Relaxed structures from a DFT study of O on As's site at the As core of the 30° Shockley partial in GaAs (F-43m)

They can include metastable forms and reference structures, such as a clean host or a free molecule. Learned potentials proposed many of the starting structures, and made any amorphous part.

The defect in the dipole's cell (As287Ga288O, charge +1), relaxed in r2SCAN:
576
Lattice="21.4436 -19.6645 0.9696 20.3312 19.6645 -0.8532 0 0 16.0337" pbc="T T T"
As 12.498 9.403 -0.362
Ga 28.725 10.259 -0.292
As 17.18 6.121 -0.188
As 24.15 6.13 -0.155
Ga 19.502 6.935 -0.157
Ga 26.456 6.952 -0.208
As 19.486 9.392 -0.169
As 26.43 9.407 -0.213
Ga 14.828 10.211 -0.237
Ga 21.803 10.21 -0.164
As 14.858 12.674 -0.208
Ga 24.127 13.492 -0.157
Ga 24.213 3.674 -0.099
As 21.815 12.667 -0.128
Ga 17.188 13.485 -0.138
As 24.162 15.943 -0.075
Ga 22.011 0.398 0.042
As 17.258 15.945 -0.047
Ga 19.591 16.776 -0.025
As 12.755 -0.454 0.096
Ga 26.862 -2.86 0.238
Ga 12.94 -2.891 0.278
As 29.298 -6.942 0.403
Ga 10.692 -6.145 0.429
As 10.662 -3.704 0.432
As 31.645 -3.588 0.396
Ga 31.625 -6.073 0.496
As 8.394 -6.967 0.595
Ga 6.125 -2.857 0.74
Ga 34 -2.81 0.861
As 6.306 -0.412 0.868
Ga 4.024 0.412 0.927
As 41.237 -0.424 1.1
Ga 38.945 0.412 1.167
As 4.258 2.861 1.204
As 34.167 -0.367 1.289
Ga 6.642 3.595 1.271
As 6.665 6.083 1.364
Ga 34.49 3.754 1.506
As 34.527 6.198 1.537
Ga 8.992 6.915 1.558
Ga 11.33 10.246 1.616
As 11.417 2.797 1.703
As 32.192 2.995 1.678
As 13.685 6.125 1.723
Ga 29.908 7.012 1.67
As 29.888 9.454 1.687
As 9.413 -0.539 1.799
Ga 13.719 3.664 1.806
Ga 27.678 3.685 1.85
As 27.621 6.143 1.787
Ga 16.009 6.94 1.804
Ga 22.984 6.936 1.849
As 15.999 9.4 1.782
As 22.958 9.39 1.838
Ga 18.323 10.211 1.833
Ga 25.268 10.209 1.801
As 25.264 12.66 1.834
As 18.411 2.853 1.903
As 25.379 2.858 1.909
Ga 20.728 3.665 1.915
As 20.67 6.12 1.857
As 18.343 12.671 1.87
Ga 20.664 13.49 1.885
As 23.211 -0.42 2.043
As 30.044 -0.409 1.955
Ga 18.514 0.401 2.04
Ga 25.514 0.403 2.007
As 20.721 15.948 1.975
Ga 23.039 16.783 1.951
As 16.198 -0.414 2.062
Ga 11.598 0.355 2.109
As 18.74 -16.788 2.212
Ga 21.056 -15.961 2.175
As 21.039 -3.685 2.184
Ga 16.381 -2.863 2.201
Ga 23.353 -2.874 2.189
As 21.116 -13.505 2.256
Ga 16.501 -12.665 2.313
Ga 23.44 -12.691 2.264
As 16.503 -10.214 2.333
As 23.458 -10.233 2.293
Ga 18.814 -9.404 2.291
Ga 25.786 -9.426 2.336
As 18.789 -6.951 2.269
As 25.774 -6.965 2.308
Ga 14.142 -6.139 2.34
Ga 21.103 -6.14 2.256
As 14.089 -3.69 2.288
As 28.054 -3.681 2.284
Ga 30.375 -2.823 2.322
Ga 11.861 -9.385 2.444
As 11.831 -6.93 2.448
Ga 28.098 -6.14 2.379
Ga 32.171 0.655 2.384
As 30.453 -10.269 2.485
As 32.795 -6.939 2.535
Ga 9.517 -2.847 2.454
Ga 7.234 -6.179 2.621
As 7.253 -3.747 2.687
Ga 35.135 -6.154 2.754
As 35.194 -3.693 2.845
Ga 37.548 -2.891 2.933
As 2.884 -0.417 2.947
Ga 7.534 0.392 2.945
Ga 0.589 0.417 3.024
As 37.795 -0.436 3.152
Ga 35.509 0.37 3.256
As 7.787 2.829 3.326
As 35.62 2.861 3.463
Ga 10.157 3.587 3.619
As 10.165 6.073 3.601
Ga 33.375 7.012 3.554
As 12.495 9.406 3.65
Ga 31.086 3.853 3.69
As 31.049 6.269 3.678
Ga 12.49 6.93 3.7
Ga 28.734 10.231 3.717
As 14.919 2.849 3.844
As 28.841 2.864 3.842
As 17.184 6.124 3.824
Ga 26.46 6.95 3.798
As 19.485 9.393 3.84
As 26.429 9.402 3.794
Ga 14.825 10.218 3.774
Ga 21.802 10.208 3.845
As 14.849 12.684 3.804
As 21.906 2.851 3.929
Ga 17.24 3.667 3.893
Ga 24.211 3.669 3.906
As 24.153 6.124 3.85
Ga 19.504 6.935 3.855
As 21.813 12.666 3.881
Ga 17.18 13.489 3.876
Ga 24.125 13.487 3.853
As 24.171 15.945 3.935
As 19.733 -0.417 4.039
Ga 22.036 0.397 4.03
Ga 28.913 0.381 3.978
As 17.239 15.948 3.973
Ga 19.568 16.777 3.989
As 26.625 -0.422 4.055
Ga 15.038 0.4 4.075
As 22.203 -16.785 4.173
Ga 17.583 -15.962 4.229
Ga 24.539 -15.963 4.178
As 17.565 -3.685 4.2
As 24.532 -3.694 4.217
Ga 19.868 -2.87 4.175
As 12.726 -0.433 4.178
As 17.645 -13.503 4.302
As 24.599 -13.506 4.27
Ga 19.957 -12.684 4.266
Ga 26.94 -12.714 4.324
As 19.971 -10.226 4.293
As 26.962 -10.243 4.349
Ga 15.346 -9.405 4.346
Ga 22.29 -9.415 4.291
As 15.32 -6.957 4.326
As 22.27 -6.957 4.27
Ga 24.592 -6.151 4.295
Ga 17.625 -6.139 4.271
Ga 12.924 -2.876 4.294
Ga 26.851 -2.869 4.253
As 13.038 -10.212 4.418
As 29.302 -6.937 4.41
As 31.662 -3.584 4.4
Ga 29.292 -9.414 4.461
Ga 10.669 -6.124 4.477
Ga 31.632 -6.07 4.501
As 10.623 -3.661 4.486
As 8.385 -6.99 4.602
Ga 6.156 -2.906 4.728
Ga 34.042 -2.845 4.855
As 6.335 -0.443 4.903
Ga 32.255 0.652 4.869
Ga 4.05 0.421 4.97
As 41.176 -0.421 5.123
Ga 38.882 0.415 5.204
As 4.245 2.878 5.218
As 34.383 -0.43 5.285
Ga 6.593 3.696 5.29
As 6.647 6.15 5.386
Ga 34.511 3.764 5.483
As 34.532 6.206 5.542
As 32.228 2.979 5.642
Ga 8.991 6.931 5.564
Ga 11.33 10.255 5.626
As 11.38 2.785 5.716
As 13.673 6.111 5.733
Ga 29.902 7.008 5.71
As 29.889 9.443 5.711
Ga 13.714 3.646 5.813
Ga 27.668 3.684 5.829
As 27.614 6.14 5.797
Ga 16.002 6.933 5.811
As 15.995 9.394 5.788
As 22.957 9.387 5.846
Ga 18.32 10.205 5.841
Ga 25.266 10.199 5.81
As 25.256 12.649 5.845
As 30.24 -0.351 5.949
As 18.431 2.855 5.913
As 25.37 2.854 5.918
Ga 20.741 3.668 5.925
As 20.676 6.122 5.865
Ga 22.988 6.934 5.855
As 18.34 12.665 5.876
Ga 20.659 13.485 5.892
As 16.299 -0.422 6.046
Ga 18.586 0.403 6.034
Ga 25.472 0.399 6.043
As 20.713 15.943 5.976
Ga 23.027 16.779 5.953
As 23.178 -0.425 6.066
As 18.725 -16.785 6.223
Ga 21.043 -15.957 6.185
As 21.036 -3.687 6.196
Ga 16.407 -2.874 6.2
Ga 23.349 -2.878 6.201
Ga 11.618 0.377 6.243
As 21.112 -13.501 6.265
Ga 16.507 -12.664 6.319
Ga 23.435 -12.683 6.273
As 16.504 -10.214 6.344
As 23.458 -10.225 6.3
Ga 18.815 -9.405 6.301
Ga 25.789 -9.419 6.343
As 18.787 -6.951 6.281
As 25.782 -6.956 6.314
Ga 14.16 -6.161 6.337
Ga 21.1 -6.142 6.267
As 14.118 -3.712 6.268
As 28.077 -3.661 6.289
Ga 30.403 -2.786 6.32
Ga 11.877 -9.438 6.437
As 11.864 -7.001 6.424
Ga 28.11 -6.125 6.386
As 30.454 -10.257 6.494
As 32.793 -6.932 6.547
Ga 7.229 -6.21 6.63
Ga 9.525 -3.006 6.603
As 7.225 -3.773 6.716
Ga 35.132 -6.148 6.776
As 35.18 -3.687 6.881
As 2.849 -0.418 6.942
Ga 37.53 -2.876 6.956
Ga 0.571 0.421 7.012
Ga 7.333 0.434 6.982
As 9.508 -0.614 7.23
As 37.722 -0.414 7.209
Ga 35.419 0.447 7.343
As 7.755 2.852 7.307
As 35.603 2.908 7.483
Ga 10.149 3.597 7.638
As 10.155 6.079 7.609
Ga 33.372 7.002 7.571
Ga 31.086 3.732 7.68
As 31.069 6.185 7.681
Ga 12.486 6.93 7.708
As 12.494 9.406 7.657
Ga 28.723 10.226 7.727
As 14.941 2.85 7.848
As 28.812 2.886 7.842
As 17.19 6.131 7.83
Ga 26.454 6.938 7.81
As 19.485 9.394 7.849
As 26.424 9.389 7.804
Ga 14.827 10.212 7.782
As 14.856 12.676 7.811
Ga 28.995 0.439 7.914
As 21.907 2.849 7.944
Ga 17.252 3.678 7.896
Ga 24.212 3.669 7.919
As 24.147 6.122 7.863
Ga 19.509 6.939 7.862
Ga 21.801 10.206 7.855
As 21.805 12.663 7.891
Ga 17.186 13.487 7.882
Ga 24.115 13.479 7.862
As 24.139 15.933 7.94
As 26.692 -0.41 8.032
As 17.254 15.946 7.973
Ga 19.584 16.778 7.999
As 12.962 -0.46 8.13
As 19.717 -0.417 8.078
Ga 15.205 0.409 8.054
Ga 22.019 0.395 8.06
As 22.191 -16.782 8.18
Ga 17.585 -15.957 8.248
Ga 24.521 -15.953 8.19
As 17.563 -3.687 8.217
As 24.541 -3.69 8.224
Ga 19.867 -2.87 8.189
As 17.644 -13.499 8.314
As 24.592 -13.498 8.28
Ga 19.959 -12.684 8.279
As 19.974 -10.226 8.303
Ga 22.293 -9.414 8.303
As 15.315 -6.963 8.343
As 22.275 -6.956 8.279
Ga 17.621 -6.141 8.286
Ga 24.599 -6.149 8.304
Ga 12.988 -2.919 8.284
Ga 26.861 -2.861 8.254
Ga 26.926 -12.69 8.351
As 13.027 -10.214 8.447
As 26.956 -10.228 8.368
Ga 15.34 -9.412 8.358
As 29.298 -6.936 8.421
As 31.645 -3.585 8.414
Ga 29.29 -9.412 8.473
Ga 10.731 -6.3 8.473
Ga 31.626 -6.069 8.514
As 10.757 -3.894 8.47
As 8.394 -7.008 8.606
Ga 6.105 -2.903 8.736
Ga 34.002 -2.808 8.878
As 6.145 -0.434 8.912
Ga 3.911 0.439 9
As 41.233 -0.423 9.142
Ga 38.943 0.412 9.196
As 4.223 2.882 9.226
As 34.171 -0.365 9.305
Ga 6.584 3.681 9.3
As 6.641 6.138 9.399
Ga 34.492 3.754 9.525
As 34.527 6.197 9.56
Ga 8.986 6.922 9.58
Ga 11.329 10.248 9.637
As 11.42 2.803 9.703
As 32.192 2.996 9.696
As 13.684 6.126 9.737
Ga 29.907 7.005 9.692
As 29.89 9.445 9.713
As 9.581 -0.623 9.754
Ga 13.731 3.667 9.809
As 27.62 6.14 9.808
Ga 16.01 6.941 9.819
As 15.999 9.4 9.8
Ga 25.27 10.206 9.816
As 25.267 12.656 9.846
As 18.422 2.854 9.925
As 25.378 2.857 9.928
Ga 20.735 3.668 9.936
Ga 27.678 3.682 9.869
As 20.673 6.122 9.876
Ga 22.986 6.936 9.867
As 22.959 9.391 9.855
Ga 18.323 10.212 9.851
As 18.343 12.671 9.889
Ga 20.664 13.489 9.907
As 30.043 -0.408 9.971
Ga 25.514 0.401 10.027
As 20.72 15.947 9.994
Ga 23.038 16.782 9.974
As 16.26 -0.419 10.12
As 23.211 -0.422 10.066
Ga 11.765 0.383 10.064
Ga 18.559 0.403 10.081
As 18.736 -16.787 10.234
Ga 21.051 -15.958 10.202
As 21.041 -3.686 10.206
Ga 16.411 -2.87 10.22
Ga 23.356 -2.876 10.209
As 21.114 -13.503 10.278
Ga 16.502 -12.667 10.333
Ga 23.438 -12.689 10.292
As 23.457 -10.231 10.315
Ga 18.815 -9.406 10.31
As 18.791 -6.953 10.29
As 25.773 -6.965 10.331
Ga 21.104 -6.141 10.275
As 14.126 -3.712 10.296
As 28.052 -3.68 10.302
Ga 30.373 -2.822 10.339
As 16.504 -10.217 10.354
Ga 25.785 -9.426 10.366
Ga 14.158 -6.161 10.358
Ga 28.097 -6.139 10.399
Ga 9.566 -3.003 10.397
Ga 32.172 0.655 10.4
As 30.452 -10.264 10.505
Ga 11.874 -9.424 10.484
As 11.857 -6.981 10.508
As 32.794 -6.938 10.554
Ga 7.239 -6.195 10.623
As 7.26 -3.759 10.68
Ga 35.134 -6.154 10.774
Ga 7.511 0.381 10.799
As 35.192 -3.693 10.864
Ga 37.547 -2.891 10.954
As 2.881 -0.423 11.031
Ga 0.587 0.417 11.077
As 37.792 -0.437 11.177
Ga 35.508 0.37 11.278
As 7.798 2.804 11.278
As 35.619 2.859 11.484
Ga 10.16 3.565 11.639
As 10.162 6.056 11.613
Ga 33.378 7.006 11.583
Ga 31.086 3.853 11.71
As 31.05 6.268 11.7
Ga 12.485 6.917 11.718
As 12.493 9.396 11.667
Ga 28.737 10.246 11.737
As 17.181 6.12 11.839
Ga 26.462 6.958 11.817
As 26.434 9.412 11.812
Ga 14.822 10.212 11.793
As 14.847 12.679 11.822
As 14.91 2.844 11.856
As 28.841 2.864 11.861
Ga 17.235 3.664 11.91
Ga 24.214 3.673 11.926
As 24.156 6.13 11.869
Ga 19.503 6.936 11.873
As 19.488 9.393 11.857
Ga 21.807 10.213 11.864
As 21.825 12.671 11.899
Ga 17.178 13.485 11.895
Ga 24.141 13.495 11.87
As 24.198 15.95 11.941
Ga 28.913 0.381 11.996
As 21.91 2.854 11.95
As 17.24 15.944 11.993
Ga 19.57 16.773 12.01
As 19.744 -0.417 12.083
As 26.625 -0.422 12.074
Ga 15.027 0.401 12.096
Ga 22.044 0.4 12.06
As 22.203 -16.785 12.201
Ga 24.54 -15.965 12.219
As 17.57 -3.687 12.23
As 24.532 -3.694 12.238
Ga 19.872 -2.87 12.2
As 12.702 -0.447 12.184
Ga 17.582 -15.962 12.252
As 17.644 -13.503 12.323
As 24.598 -13.509 12.301
Ga 19.956 -12.684 12.288
As 19.97 -10.226 12.314
Ga 22.289 -9.415 12.314
As 22.27 -6.958 12.291
Ga 24.592 -6.15 12.317
Ga 17.629 -6.14 12.294
Ga 12.946 -2.885 12.273
Ga 26.85 -2.868 12.272
Ga 26.94 -12.721 12.382
As 26.962 -10.249 12.385
Ga 15.349 -9.404 12.369
As 15.324 -6.957 12.355
As 29.301 -6.939 12.428
As 31.66 -3.586 12.418
As 13.044 -10.221 12.461
Ga 29.291 -9.415 12.484
Ga 10.669 -6.106 12.501
Ga 31.631 -6.071 12.52
As 10.639 -3.624 12.49
As 8.388 -6.969 12.62
Ga 6.185 -2.884 12.726
Ga 34.04 -2.848 12.873
As 6.542 -0.454 12.916
Ga 32.253 0.65 12.886
Ga 4.193 0.396 13.003
As 41.169 -0.426 13.158
Ga 38.877 0.415 13.231
As 4.289 2.857 13.237
As 34.378 -0.433 13.303
Ga 6.665 3.587 13.333
As 6.674 6.074 13.416
Ga 34.511 3.76 13.503
As 34.535 6.201 13.566
Ga 8.997 6.915 13.583
Ga 11.329 10.248 13.643
As 11.31 2.676 13.73
As 32.228 2.977 13.66
As 13.648 6.063 13.747
Ga 29.903 7.019 13.729
As 29.889 9.458 13.731
Ga 13.663 3.576 13.826
Ga 27.67 3.689 13.847
As 27.616 6.147 13.815
Ga 15.981 6.905 13.826
As 15.986 9.374 13.804
Ga 25.286 10.237 13.827
As 18.424 2.857 13.93
As 25.372 2.858 13.936
Ga 20.738 3.672 13.942
As 20.68 6.128 13.882
Ga 22.994 6.948 13.872
As 22.974 9.407 13.863
Ga 18.314 10.195 13.857
As 18.342 12.658 13.892
As 25.299 12.699 13.862
Ga 20.664 13.482 13.908
As 30.24 -0.353 13.967
As 20.73 15.941 13.99
Ga 23.052 16.775 13.964
As 16.254 -0.42 14.079
As 23.184 -0.423 14.091
Ga 18.555 0.405 14.06
Ga 25.477 0.402 14.064
As 18.726 -16.786 14.244
Ga 21.046 -15.959 14.21
As 21.036 -3.686 14.219
Ga 16.388 -2.872 14.218
Ga 23.349 -2.875 14.221
Ga 11.325 0.191 14.184
As 21.112 -13.502 14.286
Ga 16.506 -12.662 14.339
Ga 23.436 -12.686 14.3
As 23.459 -10.227 14.322
Ga 18.815 -9.403 14.322
As 25.782 -6.957 14.336
As 18.787 -6.95 14.304
Ga 21.101 -6.141 14.287
As 14.094 -3.691 14.293
As 28.077 -3.662 14.307
Ga 30.403 -2.787 14.338
As 16.505 -10.212 14.367
Ga 25.789 -9.42 14.37
Ga 14.153 -6.139 14.356
Ga 28.109 -6.126 14.405
O 9.597 -0.705 14.425
As 30.455 -10.27 14.51
Ga 11.869 -9.406 14.464
As 11.85 -6.958 14.458
Ga 9.559 -2.661 14.529
As 32.791 -6.938 14.564
Ga 7.277 -6.115 14.65
As 7.295 -3.648 14.732
Ga 35.13 -6.152 14.792
As 35.178 -3.69 14.898
As 2.902 -0.427 14.935
Ga 37.528 -2.879 14.972
Ga 7.901 0.172 15.027
Ga 0.611 0.419 15.018
As 37.711 -0.418 15.226
As 7.89 2.697 15.335
Ga 35.412 0.445 15.362
As 35.603 2.904 15.502
As 10.173 6.079 15.623
Ga 33.37 7.01 15.586
Ga 10.183 3.604 15.669
Ga 31.087 3.735 15.696
As 31.069 6.189 15.696
Ga 12.495 6.928 15.723
Ga 28.998 0.441 15.931
As 14.908 2.841 15.865
As 28.814 2.888 15.858
Ga 17.229 3.666 15.909
As 26.696 -0.409 16.05
Ga 15.045 0.395 16.04
As 21.906 2.853 15.959
As 19.705 -0.416 16.091
As 22.214 -16.786 16.195
Ga 24.553 -15.971 16.207
As 17.548 -3.681 16.236
As 24.542 -3.687 16.242
Ga 19.855 -2.869 16.206
Ga 17.584 -15.957 16.265
As 17.644 -13.5 16.332
As 24.605 -13.512 16.295
Ga 19.957 -12.683 16.297
As 19.974 -10.226 16.321
Ga 22.292 -9.413 16.32
As 22.275 -6.955 16.296
Ga 17.614 -6.135 16.303
Ga 24.598 -6.145 16.321
Ga 26.947 -12.723 16.365
As 26.963 -10.251 16.382
Ga 15.336 -9.4 16.375
As 15.306 -6.948 16.362
As 13.024 -10.202 16.461
Ga 29.291 -9.42 16.488
